Relaxed structures: Fm-3m Ag(111) on Fd-3m Bi2Ru2O7(111)

7 cells of Ag(111) on 1 of Bi2Ru2O7(111), with [12-3] along [10-1]; the film is strained by −5.0% and −5.0% in the plane and +4.1% along its normal. The learned potential PET-MAD placed the film on the substrate, for up to three pairs of terminations. DFT then relaxed up to 6 Å on each side of the interface, with the rest of the substrate held and the rest of the film rigid, and the same atoms of each slab alone.

The strained slab of Fm-3m Ag(111) alone (Ag35), relaxed in r2SCAN+rVV10:
35
Lattice="7.2593 0 0 -3.6296 6.2867 0 0 0 23.04" pbc="T T F"
Ag 4.05 0.641 6.603
Ag -0.616 1.539 6.602
Ag 1.976 2.438 6.609
Ag 4.567 3.335 6.608
Ag -0.097 4.234 6.613
Ag 2.495 5.134 6.615
Ag -2.172 6.03 6.61
Ag 5.611 0.341 9.078
Ag 0.944 1.238 9.079
Ag 3.537 2.136 9.083
Ag -1.129 3.035 9.083
Ag 1.463 3.934 9.086
Ag 4.056 4.831 9.086
Ag -0.611 5.73 9.082
Ag 7.17 0.041 11.524
Ag 2.504 0.94 11.524
Ag 5.096 1.838 11.524
Ag 0.43 2.736 11.524
Ag 3.022 3.634 11.524
Ag -1.645 4.532 11.524
Ag 0.948 5.43 11.524
Ag 4.062 0.635 13.965
Ag -0.605 1.534 13.965
Ag 1.988 2.432 13.965
Ag 4.58 3.33 13.965
Ag -0.087 4.228 13.965
Ag 2.506 5.126 13.965
Ag -2.161 6.024 13.965
Ag 5.617 0.336 16.438
Ag 0.951 1.234 16.438
Ag 3.543 2.132 16.438
Ag -1.123 3.03 16.438
Ag 1.469 3.929 16.438
Ag 4.062 4.827 16.438
Ag -0.605 5.725 16.438

The interface (Ag35Bi8O28Ru8), relaxed in r2SCAN+rVV10:
79
Lattice="7.2593 0 0 -3.6296 6.2867 0 0 0 35.84" pbc="T T F"
O 5.033 1.269 6.68
O 2.199 1.258 6.752
O 0.179 4.093 6.814
O 3.65 3.831 6.904
Bi 0.355 2.033 7.54
Ru 3.763 1.996 7.658
Bi -1.75 4.957 7.783
Bi 1.903 5.022 7.774
O -3.47 6.219 8.486
O 2.077 2.939 8.753
O 5.077 2.94 8.809
O 3.639 0.505 8.854
O -1.434 5.004 10.195
O 1.457 5.019 10.227
O -0.003 2.451 10.317
Bi 0.03 0.156 10.649
Ru 3.637 0 10.692
Ru 5.424 3.129 10.729
Ru 1.812 3.15 10.739
O 2.121 1.221 11.195
O 5.122 1.224 11.219
O 3.622 3.689 11.158
O 1.464 3.352 12.641
O -0.02 5.882 12.63
O -1.492 3.312 12.67
O 0.033 0.007 12.999
Bi 1.88 1.027 13.629
Bi 5.475 1.075 13.691
Ru 0.007 4.181 13.675
Bi 3.646 4.184 13.708
O 0.001 2.455 14.638
O -1.518 5.062 14.626
O 1.494 5.058 14.642
O 3.668 2.091 14.667
O 5.865 0.818 16.117
O 3.63 4.561 16.074
O 1.544 0.892 16.156
Ru 1.81 5.256 16.538
Ru -0.033 2.12 16.561
Ru -1.783 5.224 16.563
Bi 3.428 2.084 16.791
O -1.308 3.437 16.97
O 1.486 3.352 16.979
O 0.001 5.923 16.997
Ag 4.052 4.93 19.126
Ag 5.624 0.416 19.249
Ag 0.928 1.31 19.265
Ag -1.148 3.119 19.344
Ag 1.478 3.996 19.332
Ag -0.603 5.825 19.334
Ag 3.543 2.225 19.658
Ag 2.501 5.19 21.728
Ag -2.175 6.103 21.74
Ag -0.634 1.605 21.763
Ag -0.099 4.301 21.766
Ag 4.057 0.684 21.873
Ag 1.944 2.502 21.875
Ag 4.58 3.431 21.874
Ag 7.147 0.085 24.252
Ag 2.48 0.983 24.252
Ag 5.073 1.881 24.252
Ag 0.406 2.779 24.252
Ag 2.999 3.677 24.252
Ag -1.668 4.575 24.252
Ag 0.924 5.473 24.252
Ag 5.596 0.384 26.693
Ag 0.93 1.282 26.693
Ag 3.522 2.18 26.693
Ag -1.144 3.078 26.693
Ag 1.448 3.976 26.693
Ag 4.041 4.874 26.693
Ag -0.626 5.772 26.693
Ag 4.041 0.683 29.166
Ag -0.626 1.582 29.166
Ag 1.967 2.48 29.166
Ag 4.559 3.378 29.166
Ag -0.107 4.276 29.166
Ag 2.485 5.174 29.166
Ag -2.181 6.072 29.166
